Relaxed crystal structures

HfNi3Cu2 (R3m), relaxed in r2SCAN:
{"group": "R3m", "cell": {"a": 4.734, "c": 11.449}, "sites": [["Hf", "3a", 0, 0, 0], ["Cu", "3a", 0, 0, 0.2481], ["Cu", "3a", 0, 0, 0.6211], ["Ni", "9b", 0.1656, 0.8344, 0.4555]]}

Ti3W2NiCu3 (I4mm), relaxed in r2SCAN:
{"group": "I4mm", "cell": {"a": 3.132, "c": 25.55}, "sites": [["Ti", "2a", 0, 0, 0], ["Cu", "2a", 0, 0, 0.5558], ["Cu", "2a", 0, 0, 0.1048], ["Ti", "2a", 0, 0, 0.6603], ["Ni", "2a", 0, 0, 0.2075], ["Cu", "2a", 0, 0, 0.7598], ["Ti", "2a", 0, 0, 0.3133], ["W", "2a", 0, 0, 0.8769], ["W", "2a", 0, 0, 0.437]]}

Ti3Re2NiCu3 (I4mm), relaxed in r2SCAN:
{"group": "I4mm", "cell": {"a": 3.106, "c": 25.3}, "sites": [["Ti", "2a", 0, 0, 0], ["Cu", "2a", 0, 0, 0.5555], ["Cu", "2a", 0, 0, 0.1048], ["Ti", "2a", 0, 0, 0.6611], ["Ni", "2a", 0, 0, 0.2095], ["Cu", "2a", 0, 0, 0.7618], ["Ti", "2a", 0, 0, 0.3151], ["Re", "2a", 0, 0, 0.8775], ["Re", "2a", 0, 0, 0.4382]]}

Ti3ReNiCu3 (P4mm), relaxed in r2SCAN:
{"group": "P4mm", "cell": {"a": 3.124, "c": 11.022}, "sites": [["Ti", "1a", 0, 0, 0], ["Cu", "1b", 0.5, 0.5, 0.132], ["Cu", "1a", 0, 0, 0.2444], ["Ti", "1b", 0.5, 0.5, 0.3737], ["Ni", "1a", 0, 0, 0.4833], ["Cu", "1b", 0.5, 0.5, 0.6036], ["Ti", "1a", 0, 0, 0.7299], ["Re", "1b", 0.5, 0.5, 0.8659]]}

Hf3W2NiCu3 (I4mm), relaxed in r2SCAN:
{"group": "I4mm", "cell": {"a": 3.243, "c": 26.548}, "sites": [["Hf", "2a", 0, 0, 0], ["Cu", "2a", 0, 0, 0.5575], ["Cu", "2a", 0, 0, 0.1035], ["Hf", "2a", 0, 0, 0.6601], ["Ni", "2a", 0, 0, 0.209], ["Cu", "2a", 0, 0, 0.7588], ["Hf", "2a", 0, 0, 0.3136], ["W", "2a", 0, 0, 0.8793], ["W", "2a", 0, 0, 0.4349]]}

ScTi2W2NiCu3 (I4mm), relaxed in r2SCAN:
{"group": "I4mm", "cell": {"a": 3.158, "c": 26.01}, "sites": [["Ti", "2a", 0, 0, 0], ["Cu", "2a", 0, 0, 0.5542], ["Cu", "2a", 0, 0, 0.1021], ["Sc", "2a", 0, 0, 0.6628], ["Ni", "2a", 0, 0, 0.2177], ["Cu", "2a", 0, 0, 0.766], ["Ti", "2a", 0, 0, 0.3176], ["W", "2a", 0, 0, 0.8799], ["W", "2a", 0, 0, 0.4384]]}

ScNiCu (I4mm), relaxed in r2SCAN:
{"group": "I4mm", "cell": {"a": 3.2, "c": 8.349}, "sites": [["Sc", "2a", 0, 0, 0], ["Ni", "2a", 0, 0, 0.6681], ["Cu", "2a", 0, 0, 0.3175]]}

Ti5Ta2Re3Ni2Cu6 (P4/mmm), relaxed in r2SCAN:
{"group": "P4/mmm", "cell": {"a": 3.146, "c": 25.277}, "sites": [["Re", "1a", 0, 0, 0], ["Ta", "2h", 0.5, 0.5, 0.0634], ["Re", "2g", 0, 0, 0.1273], ["Ti", "2h", 0.5, 0.5, 0.1856], ["Cu", "2g", 0, 0, 0.2424], ["Cu", "2h", 0.5, 0.5, 0.2915], ["Ti", "2g", 0, 0, 0.3472], ["Ni", "2h", 0.5, 0.5, 0.3954], ["Cu", "2g", 0, 0, 0.4472], ["Ti", "1d", 0.5, 0.5, 0.5]]}

Ti2NiCu3Al2 (Pn-3m), relaxed in r2SCAN:
{"group": "Pn-3m", "origin": 1, "cell": {"a": 5.94}, "sites": [["Ni", "2a", 0, 0, 0], ["Ti", "4b", 0.25, 0.25, 0.25], ["Al", "4c", 0.75, 0.75, 0.75], ["Cu", "6d", 0, 0.5, 0.5]]}

Ti3W2NiCu3 (Cmcm), relaxed in r2SCAN:
{"group": "Cmcm", "cell": {"a": 4.428, "b": 25.561, "c": 4.427}, "sites": [["W", "4c", 0, 0.0301, 0.25], ["W", "4c", 0, 0.47, 0.25], ["Ti", "4c", 0, 0.9058, 0.25], ["Ti", "4c", 0, 0.5925, 0.25], ["Ti", "4c", 0, 0.25, 0.25], ["Cu", "4c", 0, 0.148, 0.25], ["Cu", "4c", 0, 0.352, 0.25], ["Cu", "4c", 0, 0.6959, 0.25], ["Ni", "4c", 0, 0.7986, 0.25]]}
